Relaxed crystal structures

BaS (P63/mmc), relaxed in r2SCAN:
{"group": "P6_3/mmc", "cell": {"a": 4.472, "c": 15.221}, "sites": [["Ba", "2a", 0, 0, 0], ["Ba", "2d", "1/3", "2/3", 0.75], ["S", "4f", "1/3", "2/3", 0.1234]]}

BaS (P63/mmc), relaxed in r2SCAN:
{"group": "P6_3/mmc", "cell": {"a": 4.494, "c": 22.664}, "sites": [["S", "2a", 0, 0, 0], ["Ba", "4f", "1/3", "2/3", 0.0826], ["S", "4f", "1/3", "2/3", 0.6652], ["Ba", "2b", 0, 0, 0.25]]}

BaAg2S2 (I41/amd), relaxed in r2SCAN:
{"group": "I4_1/amd", "origin": 2, "cell": {"a": 6.411, "c": 13.047}, "sites": [["Ba", "4a", 0, 0.75, 0.125], ["Ag", "8d", 0, 0, 0.5], ["S", "8e", 0, 0.25, 0.6345]]}
